Relaxed structures: amorphous Nd0.6Hf0.4O1.7 on 4H-SiC

The learned potential PET-MAD made the insulator by melting and quenching. DFT then relaxed each cell, the stacks only partly.

A periodic stack with two interfaces, and hydrogen caps where the channel is cut (C120H24Hf13Nd20O68Si120), relaxed in r2SCAN:
365
Lattice="9.2284 5.328 0 -9.2284 5.328 0 0 0 45.4862" pbc="T T T"
Si 1.552 2.63 0.024
Si 3.125 5.281 0.019
Si 6.146 5.282 0.029
Si -0.03 10.611 0.035
C -1.512 4.41 0.548
C 0 1.737 0.628
C -4.594 4.436 0.579
C 1.558 4.411 0.624
C -6.137 7.088 0.623
C -3.054 7.075 0.603
C 0.034 7.06 0.593
C 3.111 7.081 0.618
C 6.165 7.079 0.62
C -1.539 9.713 0.634
C 1.553 9.74 0.558
C 4.637 4.408 0.665
Si -0.003 1.769 2.518
Si -4.61 4.444 2.493
Si -1.533 4.435 2.488
Si 1.54 4.437 2.51
Si 4.619 4.433 2.524
Si -6.148 7.101 2.507
Si -3.073 7.098 2.498
Si 0.008 7.093 2.498
Si 3.084 7.101 2.507
Si 6.154 7.1 2.511
Si -1.541 9.753 2.517
Si 1.542 9.763 2.493
C -1.538 0.888 3.142
C 1.538 0.888 3.142
C -6.152 3.552 3.142
C -3.076 3.552 3.142
C 0 3.552 3.142
C 3.076 3.552 3.142
C 6.152 3.552 3.142
C -4.614 6.216 3.142
C -1.538 6.216 3.142
C 1.538 6.216 3.142
C 4.614 6.216 3.142
C 0 8.88 3.142
Si -1.538 0.888 5.036
Si 1.538 0.888 5.036
Si -6.152 3.552 5.036
Si -3.076 3.552 5.036
Si 0 3.552 5.036
Si 3.076 3.552 5.036
Si 6.152 3.552 5.036
Si -4.614 6.216 5.036
Si -1.538 6.216 5.036
Si 1.538 6.216 5.036
Si 4.614 6.216 5.036
Si 0 8.88 5.036
C -3.076 1.776 5.666
C 0 1.776 5.666
C 3.076 1.776 5.666
C -7.69 4.44 5.666
C -4.614 4.44 5.666
C -1.538 4.44 5.666
C 1.538 4.44 5.666
C 4.614 4.44 5.666
C 7.69 4.44 5.666
C -3.076 7.104 5.666
C 0 7.104 5.666
C 3.076 7.104 5.666
Si -3.076 1.776 7.554
Si 0 1.776 7.554
Si 3.076 1.776 7.554
Si -7.69 4.44 7.554
Si -4.614 4.44 7.554
Si -1.538 4.44 7.554
Si 1.538 4.44 7.554
Si 4.614 4.44 7.554
Si 7.69 4.44 7.554
Si -3.076 7.104 7.554
Si 0 7.104 7.554
Si 3.076 7.104 7.554
C 0 0 8.178
C -4.614 2.664 8.178
C -1.538 2.664 8.178
C 1.538 2.664 8.178
C 4.614 2.664 8.178
C -6.152 5.328 8.178
C -3.076 5.328 8.178
C 0 5.328 8.178
C 3.076 5.328 8.178
C 6.152 5.328 8.178
C -1.538 7.992 8.178
C 1.538 7.992 8.178
Si 0 0 10.071
Si -4.614 2.664 10.071
Si -1.538 2.664 10.071
Si 1.538 2.664 10.071
Si 4.614 2.664 10.071
Si -6.152 5.328 10.071
Si -3.076 5.328 10.071
Si 0 5.328 10.071
Si 3.076 5.328 10.071
Si 6.152 5.328 10.071
Si -1.538 7.992 10.071
Si 1.538 7.992 10.071
C -3.076 1.776 10.702
C 0 1.776 10.702
C 3.076 1.776 10.702
C -7.69 4.44 10.702
C -4.614 4.44 10.702
C -1.538 4.44 10.702
C 1.538 4.44 10.702
C 4.614 4.44 10.702
C 7.69 4.44 10.702
C -3.076 7.104 10.702
C 0 7.104 10.702
C 3.076 7.104 10.702
H -3.076 1.776 11.772
H 0 1.776 11.772
H 3.076 1.776 11.772
H -7.69 4.44 11.772
H -4.614 4.44 11.772
H -1.538 4.44 11.772
H 1.538 4.44 11.772
H 4.614 4.44 11.772
H 7.69 4.44 11.772
H -3.076 7.104 11.772
H 0 7.104 11.772
H 3.076 7.104 11.772
H -3.076 1.776 15.632
H 0 1.776 15.632
H 3.076 1.776 15.632
H -7.69 4.44 15.632
H -4.614 4.44 15.632
H -1.538 4.44 15.632
H 1.538 4.44 15.632
H 4.614 4.44 15.632
H 7.69 4.44 15.632
H -3.076 7.104 15.632
H 0 7.104 15.632
H 3.076 7.104 15.632
C -3.076 1.776 16.702
C 0 1.776 16.702
C 3.076 1.776 16.702
C -7.69 4.44 16.702
C -4.614 4.44 16.702
C -1.538 4.44 16.702
C 1.538 4.44 16.702
C 4.614 4.44 16.702
C 7.69 4.44 16.702
C -3.076 7.104 16.702
C 0 7.104 16.702
C 3.076 7.104 16.702
Si 0 0 17.333
Si -4.614 2.664 17.333
Si -1.538 2.664 17.333
Si 1.538 2.664 17.333
Si 4.614 2.664 17.333
Si -6.152 5.328 17.333
Si -3.076 5.328 17.333
Si 0 5.328 17.333
Si 3.076 5.328 17.333
Si 6.152 5.328 17.333
Si -1.538 7.992 17.333
Si 1.538 7.992 17.333
C 0 0 19.227
C -4.614 2.664 19.227
C -1.538 2.664 19.227
C 1.538 2.664 19.227
C 4.614 2.664 19.227
C -6.152 5.328 19.227
C -3.076 5.328 19.227
C 0 5.328 19.227
C 3.076 5.328 19.227
C 6.152 5.328 19.227
C -1.538 7.992 19.227
C 1.538 7.992 19.227
Si -3.076 1.776 19.85
Si 0 1.776 19.85
Si 3.076 1.776 19.85
Si -7.69 4.44 19.85
Si -4.614 4.44 19.85
Si -1.538 4.44 19.85
Si 1.538 4.44 19.85
Si 4.614 4.44 19.85
Si 7.69 4.44 19.85
Si -3.076 7.104 19.85
Si 0 7.104 19.85
Si 3.076 7.104 19.85
C -3.076 1.776 21.738
C 0 1.776 21.738
C 3.076 1.776 21.738
C -7.69 4.44 21.738
C -4.614 4.44 21.738
C -1.538 4.44 21.738
C 1.538 4.44 21.738
C 4.614 4.44 21.738
C 7.69 4.44 21.738
C -3.076 7.104 21.738
C 0 7.104 21.738
C 3.076 7.104 21.738
Si -1.538 0.888 22.369
Si 1.538 0.888 22.369
Si -6.152 3.552 22.369
Si -3.076 3.552 22.369
Si 0 3.552 22.369
Si 3.076 3.552 22.369
Si 6.152 3.552 22.369
Si -4.614 6.216 22.369
Si -1.538 6.216 22.369
Si 1.538 6.216 22.369
Si 4.614 6.216 22.369
Si 0 8.88 22.369
C -1.538 0.888 24.262
C 1.538 0.888 24.262
C -6.152 3.552 24.262
C -3.076 3.552 24.262
C 0 3.552 24.262
C 3.076 3.552 24.262
C 6.152 3.552 24.262
C -4.614 6.216 24.262
C -1.538 6.216 24.262
C 1.538 6.216 24.262
C 4.614 6.216 24.262
C 0 8.88 24.262
Si -3.072 1.78 24.916
Si -0.008 1.777 24.919
Si 3.074 1.776 24.882
Si -7.694 4.447 24.906
Si -4.615 4.445 24.905
Si -1.548 4.442 24.919
Si 1.533 4.447 24.876
Si 4.614 4.444 24.881
Si 7.686 4.443 24.91
Si -3.083 7.103 24.906
Si -0.001 7.106 24.88
Si 3.078 7.11 24.88
C -0.008 7.122 26.745
C -3.08 1.8 26.829
C -0.022 1.796 26.842
C 3.056 1.8 26.763
C -7.709 4.472 26.819
C -4.631 4.471 26.808
C -1.573 4.463 26.838
C 1.515 4.476 26.757
C 4.592 4.472 26.771
C 7.662 4.451 26.811
C -3.11 7.122 26.81
C 3.074 7.14 26.768
Si 3.05 5.369 27.334
Si -4.621 2.708 27.418
Si 1.529 2.706 27.357
Si 4.575 2.708 27.376
Si 6.126 5.344 27.434
Si -6.167 5.369 27.43
Si -0.031 5.362 27.398
Si -1.544 7.983 27.413
Si 1.52 8.012 27.358
Si -1.555 2.699 27.519
Si 9.188 5.331 27.479
Si -3.108 5.359 27.483
O 1.607 2.839 29
O 4.429 2.773 29.039
O -0.009 5.423 29.027
O 3.051 5.416 29.018
O -1.497 7.869 29.014
O 1.549 7.97 29.006
O -4.616 2.699 29.076
O 6.007 5.331 29.094
O 9.125 5.297 29.122
O -6.111 5.468 29.082
O -1.534 2.74 29.173
O -3.233 5.399 29.152
Hf 4.617 6.409 30.283
Hf -4.544 6.492 30.344
Hf 0.973 6.526 30.343
Hf 2.869 3.775 30.36
Nd 0.186 1.869 30.546
Nd -1.779 9.279 30.642
Nd -6.981 4.112 30.764
Nd -2.634 3.809 31.101
O 2.88 7.16 31.232
O 3.063 2.073 31.349
O 1.43 4.776 31.328
O 4.305 4.723 31.444
O 6.028 6.98 31.491
O -3.282 7.491 31.463
O -4.823 4.877 31.632
O 0.189 7.883 31.552
O -8.695 5.321 31.712
O -0.812 2.91 32.376
O 6.973 4.4 33.059
Nd 4.865 3.261 33.245
Nd 2.37 6.154 33.437
O -3.292 3.635 33.517
Nd 0.039 9.571 33.586
Nd 6.676 6.722 33.787
O -6.763 3.978 33.851
Hf -4.851 4.738 33.851
O 2.669 4 34.037
O 0.292 5.794 34.138
Nd 0.367 3.506 34.289
O -4.546 6.628 34.419
O -0.599 0.846 34.816
O 2.895 7.017 35.508
O 5.706 5.659 35.638
O 0.342 8.743 35.784
O -5.006 4.402 35.859
Nd -0.701 6.562 36.086
Hf 2.39 8.877 36.116
O -0.849 4.209 36.224
Nd 7.608 4.8 36.654
O -2.537 7.859 36.67
Nd -4.836 6.758 36.785
Nd 4.021 5.875 37.26
O -6.761 5.323 37.591
O 3.382 3.602 37.707
O 2.509 7.892 37.917
Nd -1.394 3.917 38.302
O -1.204 1.2 38.385
O -3.53 5.667 38.372
O -0.423 6.248 38.427
O 5.885 4.662 38.516
O -3.831 2.245 38.685
O -0.284 8.96 38.66
O 0.647 3.068 38.906
Nd -5.161 4.115 39.123
Nd -2.311 7.831 39.171
Nd 0.924 0.598 39.256
Hf 1.027 7.512 39.306
Hf 2.368 3.685 39.466
O 2.493 5.817 39.643
Hf 6.536 6.152 39.596
O 2.983 1.849 40.148
O 1.914 9.185 40.327
O 7.317 4.741 40.938
O 0.208 7.06 41.241
O -2.797 6.965 41.261
O -2.898 1.837 41.449
O -4.598 4.429 41.37
O 1.701 4.019 41.469
O 0.082 1.355 41.586
O -1.414 4.338 41.685
Nd -4.929 6.738 42.138
Nd 2.266 6.106 42.209
Hf -1.313 6.371 42.433
Hf 0.222 3.191 42.46
Hf -3.249 3.568 42.502
Hf 7.508 5.839 42.565
Nd 1.501 9.711 42.555
O 0.106 5.229 43.725
O -2.971 5.305 43.737
O -1.525 2.529 43.765
O -4.482 2.731 43.825
O -6.139 5.392 43.782
O -1.421 7.789 43.821
O 1.649 7.871 43.8
O 1.424 2.594 43.89
O 3.193 5.249 43.907
O 9.049 5.232 43.86
O 6.205 5.296 43.888
O -4.585 7.99 43.864
Si -6.128 5.34 45.445
Si -3.052 5.322 45.437
Si 0.058 5.286 45.427
Si -1.528 2.607 45.475
Si -1.511 7.939 45.456
Si 1.582 7.93 45.462
Si -4.595 7.987 45.463
Si 4.639 7.972 45.464

A periodic stack with two interfaces, and hydrogen caps where the channel is cut (C120H24Hf13Nd20O68Si120), relaxed in r2SCAN:
365
Lattice="9.2284 5.328 0 -9.2284 5.328 0 0 0 44.7336" pbc="T T T"
Si 1.515 2.658 0.003
Si 0.02 5.348 0.043
Si 3.085 5.29 0.032
Si 6.132 5.266 0.026
Si -4.623 7.931 0.004
Si -1.505 2.676 0.082
C -4.584 4.413 0.556
C 1.539 4.427 0.636
C -7.681 4.466 0.614
C -1.526 4.457 0.627
C -6.177 7.076 0.604
C -3.06 7.083 0.595
C -0.001 7.119 0.604
C 3.07 7.091 0.599
C 6.167 7.077 0.598
C -1.525 9.749 0.58
C 0.005 1.765 0.659
C 4.606 4.399 0.651
Si 0.005 1.769 2.528
Si -7.689 4.449 2.506
Si -4.607 4.436 2.485
Si -1.539 4.449 2.519
Si 1.539 4.435 2.523
Si 4.613 4.43 2.524
Si -6.161 7.095 2.503
Si -3.069 7.098 2.49
Si -0.004 7.109 2.5
Si 3.075 7.102 2.502
Si 6.154 7.098 2.509
Si -1.533 9.76 2.491
C -1.538 0.888 3.142
C 1.538 0.888 3.142
C -6.152 3.552 3.142
C -3.076 3.552 3.142
C 0 3.552 3.142
C 3.076 3.552 3.142
C 6.152 3.552 3.142
C -4.614 6.216 3.142
C -1.538 6.216 3.142
C 1.538 6.216 3.142
C 4.614 6.216 3.142
C 0 8.88 3.142
Si -1.538 0.888 5.036
Si 1.538 0.888 5.036
Si -6.152 3.552 5.036
Si -3.076 3.552 5.036
Si 0 3.552 5.036
Si 3.076 3.552 5.036
Si 6.152 3.552 5.036
Si -4.614 6.216 5.036
Si -1.538 6.216 5.036
Si 1.538 6.216 5.036
Si 4.614 6.216 5.036
Si 0 8.88 5.036
C -3.076 1.776 5.666
C 0 1.776 5.666
C 3.076 1.776 5.666
C -7.69 4.44 5.666
C -4.614 4.44 5.666
C -1.538 4.44 5.666
C 1.538 4.44 5.666
C 4.614 4.44 5.666
C 7.69 4.44 5.666
C -3.076 7.104 5.666
C 0 7.104 5.666
C 3.076 7.104 5.666
Si -3.076 1.776 7.554
Si 0 1.776 7.554
Si 3.076 1.776 7.554
Si -7.69 4.44 7.554
Si -4.614 4.44 7.554
Si -1.538 4.44 7.554
Si 1.538 4.44 7.554
Si 4.614 4.44 7.554
Si 7.69 4.44 7.554
Si -3.076 7.104 7.554
Si 0 7.104 7.554
Si 3.076 7.104 7.554
C 0 0 8.178
C -4.614 2.664 8.178
C -1.538 2.664 8.178
C 1.538 2.664 8.178
C 4.614 2.664 8.178
C -6.152 5.328 8.178
C -3.076 5.328 8.178
C 0 5.328 8.178
C 3.076 5.328 8.178
C 6.152 5.328 8.178
C -1.538 7.992 8.178
C 1.538 7.992 8.178
Si 0 0 10.071
Si -4.614 2.664 10.071
Si -1.538 2.664 10.071
Si 1.538 2.664 10.071
Si 4.614 2.664 10.071
Si -6.152 5.328 10.071
Si -3.076 5.328 10.071
Si 0 5.328 10.071
Si 3.076 5.328 10.071
Si 6.152 5.328 10.071
Si -1.538 7.992 10.071
Si 1.538 7.992 10.071
C -3.076 1.776 10.702
C 0 1.776 10.702
C 3.076 1.776 10.702
C -7.69 4.44 10.702
C -4.614 4.44 10.702
C -1.538 4.44 10.702
C 1.538 4.44 10.702
C 4.614 4.44 10.702
C 7.69 4.44 10.702
C -3.076 7.104 10.702
C 0 7.104 10.702
C 3.076 7.104 10.702
H -3.076 1.776 11.772
H 0 1.776 11.772
H 3.076 1.776 11.772
H -7.69 4.44 11.772
H -4.614 4.44 11.772
H -1.538 4.44 11.772
H 1.538 4.44 11.772
H 4.614 4.44 11.772
H 7.69 4.44 11.772
H -3.076 7.104 11.772
H 0 7.104 11.772
H 3.076 7.104 11.772
H -3.076 1.776 15.632
H 0 1.776 15.632
H 3.076 1.776 15.632
H -7.69 4.44 15.632
H -4.614 4.44 15.632
H -1.538 4.44 15.632
H 1.538 4.44 15.632
H 4.614 4.44 15.632
H 7.69 4.44 15.632
H -3.076 7.104 15.632
H 0 7.104 15.632
H 3.076 7.104 15.632
C -3.076 1.776 16.702
C 0 1.776 16.702
C 3.076 1.776 16.702
C -7.69 4.44 16.702
C -4.614 4.44 16.702
C -1.538 4.44 16.702
C 1.538 4.44 16.702
C 4.614 4.44 16.702
C 7.69 4.44 16.702
C -3.076 7.104 16.702
C 0 7.104 16.702
C 3.076 7.104 16.702
Si 0 0 17.333
Si -4.614 2.664 17.333
Si -1.538 2.664 17.333
Si 1.538 2.664 17.333
Si 4.614 2.664 17.333
Si -6.152 5.328 17.333
Si -3.076 5.328 17.333
Si 0 5.328 17.333
Si 3.076 5.328 17.333
Si 6.152 5.328 17.333
Si -1.538 7.992 17.333
Si 1.538 7.992 17.333
C 0 0 19.227
C -4.614 2.664 19.227
C -1.538 2.664 19.227
C 1.538 2.664 19.227
C 4.614 2.664 19.227
C -6.152 5.328 19.227
C -3.076 5.328 19.227
C 0 5.328 19.227
C 3.076 5.328 19.227
C 6.152 5.328 19.227
C -1.538 7.992 19.227
C 1.538 7.992 19.227
Si -3.076 1.776 19.85
Si 0 1.776 19.85
Si 3.076 1.776 19.85
Si -7.69 4.44 19.85
Si -4.614 4.44 19.85
Si -1.538 4.44 19.85
Si 1.538 4.44 19.85
Si 4.614 4.44 19.85
Si 7.69 4.44 19.85
Si -3.076 7.104 19.85
Si 0 7.104 19.85
Si 3.076 7.104 19.85
C -3.076 1.776 21.738
C 0 1.776 21.738
C 3.076 1.776 21.738
C -7.69 4.44 21.738
C -4.614 4.44 21.738
C -1.538 4.44 21.738
C 1.538 4.44 21.738
C 4.614 4.44 21.738
C 7.69 4.44 21.738
C -3.076 7.104 21.738
C 0 7.104 21.738
C 3.076 7.104 21.738
Si -1.538 0.888 22.369
Si 1.538 0.888 22.369
Si -6.152 3.552 22.369
Si -3.076 3.552 22.369
Si 0 3.552 22.369
Si 3.076 3.552 22.369
Si 6.152 3.552 22.369
Si -4.614 6.216 22.369
Si -1.538 6.216 22.369
Si 1.538 6.216 22.369
Si 4.614 6.216 22.369
Si 0 8.88 22.369
C -1.538 0.888 24.262
C 1.538 0.888 24.262
C -6.152 3.552 24.262
C -3.076 3.552 24.262
C 0 3.552 24.262
C 3.076 3.552 24.262
C 6.152 3.552 24.262
C -4.614 6.216 24.262
C -1.538 6.216 24.262
C 1.538 6.216 24.262
C 4.614 6.216 24.262
C 0 8.88 24.262
Si -0.008 1.769 24.898
Si -7.685 4.444 24.903
Si -4.615 4.444 24.903
Si -1.544 4.446 24.894
Si 1.532 4.44 24.908
Si 4.614 4.442 24.889
Si 7.694 4.442 24.89
Si -6.144 7.104 24.912
Si -3.075 7.1 24.902
Si -0.005 7.106 24.89
Si 3.08 7.096 24.889
Si 6.147 7.105 24.886
C -3.096 1.792 26.761
C -0.028 1.763 26.791
C 3.098 1.788 26.833
C -7.674 4.447 26.811
C 1.516 4.439 26.82
C -4.621 4.452 26.807
C -1.558 4.466 26.785
C 4.623 4.453 26.765
C 7.695 4.454 26.782
C -3.07 7.102 26.816
C -0.013 7.122 26.786
C 3.08 7.085 26.767
Si 1.512 2.639 27.397
Si -1.581 2.688 27.396
Si 4.652 2.71 27.421
Si -3.096 5.321 27.447
Si -0.028 5.347 27.405
Si 3.087 5.312 27.435
Si 6.152 5.361 27.379
Si -1.547 8.028 27.408
Si 1.559 7.972 27.36
Si 4.598 7.988 27.404
Si 0.004 10.642 27.43
Si -6.142 5.335 27.479
O 1.468 2.47 29.013
O -4.686 2.761 29.022
O -1.665 2.792 28.997
O 6.201 5.339 29.002
O 1.565 7.919 28.99
O 4.803 2.818 29.083
O 3.103 5.231 29.052
O -0.155 5.478 29.074
O -1.629 8.085 29.094
O 0.063 10.547 29.109
O -6.086 5.336 29.162
O -3.129 5.344 29.17
Hf -1.649 6.283 30.284
Hf 6.136 3.979 30.41
Hf -4.735 4.111 30.45
Hf 0.929 9.148 30.414
Nd -0.342 1.97 30.465
Nd 3.183 2.149 30.528
Nd 1.66 5.647 30.644
O 0.112 7.495 31.19
O 1.415 3.435 31.344
O 2.705 8.935 31.347
O -2.541 7.63 31.559
O 4.519 3.976 31.66
O -3.803 2.942 31.792
O 6.905 5.362 31.758
O -4.77 5.746 31.825
O -1.199 5.167 31.851
O -8.659 5.274 31.906
O -0.699 2.412 32.819
Nd 4.645 6.208 32.821
O 2.268 5.744 32.976
Hf 8.178 5.755 33.322
Nd -4.081 7.553 33.344
Nd -2.541 3.842 33.421
Nd -6.691 4.828 33.4
Nd -0.563 6.988 33.391
Nd 1.244 3.469 33.548
O 2.94 1.868 33.55
O -1.4 9.196 34.189
O -2.635 6.1 34.332
O 6.665 6.761 34.354
O 1.3 8.314 34.446
O -4.731 3.184 34.628
O 0.564 0.42 34.651
O 0.095 5.174 34.809
O 4.274 5.691 35.032
Nd 2.079 6.393 35.489
Hf 0.015 9.393 35.705
Hf 5.4 7.18 35.92
O -0.459 7.605 36.527
Nd -1.985 5.862 36.588
O -2.975 3.663 36.73
O -4.338 6.353 37.118
O 8.323 5.082 37.232
O 3.699 7.276 37.225
O 1.625 9.577 37.158
Nd -5.355 4.363 37.742
O 1.264 5.826 37.703
O 6.174 6.642 37.918
O 2.496 2.948 37.975
O 5.469 3.815 37.999
O -0.257 3.209 38.13
Nd 0.861 1.113 38.183
Hf -4.91 7.615 38.51
Nd 0.687 7.875 38.577
Hf -2.187 3.333 38.722
Hf 7.055 4.751 38.734
O -2.266 5.282 38.879
Hf 1.344 4.316 38.956
Hf 4.265 6.617 39.074
O -6.309 5.846 39.346
O -4.186 3.176 39.478
O -1.322 8.39 39.57
O -0.428 0.381 39.937
O 3.116 5.06 39.911
O 2.658 7.729 39.883
O 5.794 5.602 40.234
O -4.12 7.467 40.356
O 1.141 2.845 40.516
O 0.235 5.427 40.49
O -1.745 3.193 40.746
Nd -2.017 6.785 41.131
Nd -7.534 6.151 41.575
Nd 4.532 4.068 41.676
Nd -4.418 4.158 41.671
Nd 7.409 6.289 41.784
Nd 1.897 6.559 41.777
Hf -0.092 3.761 41.862
O 0.005 0.153 43.042
O -6.047 5.241 43.018
O -2.963 5.287 42.972
O 4.642 7.826 43.029
O -1.567 7.936 42.987
O 1.361 2.702 43.067
O 3.086 5.209 43.11
O 6.021 5.164 43.121
O 0.093 5.354 43.103
O -4.686 7.797 43.137
O 1.509 8.187 43.116
O -1.375 2.767 43.174
Si -1.541 7.979 44.619
Si 0.004 0.01 44.701
Si -6.126 5.301 44.693
Si -3.042 5.329 44.651
Si 4.622 7.934 44.689
Si 1.528 8.037 44.728
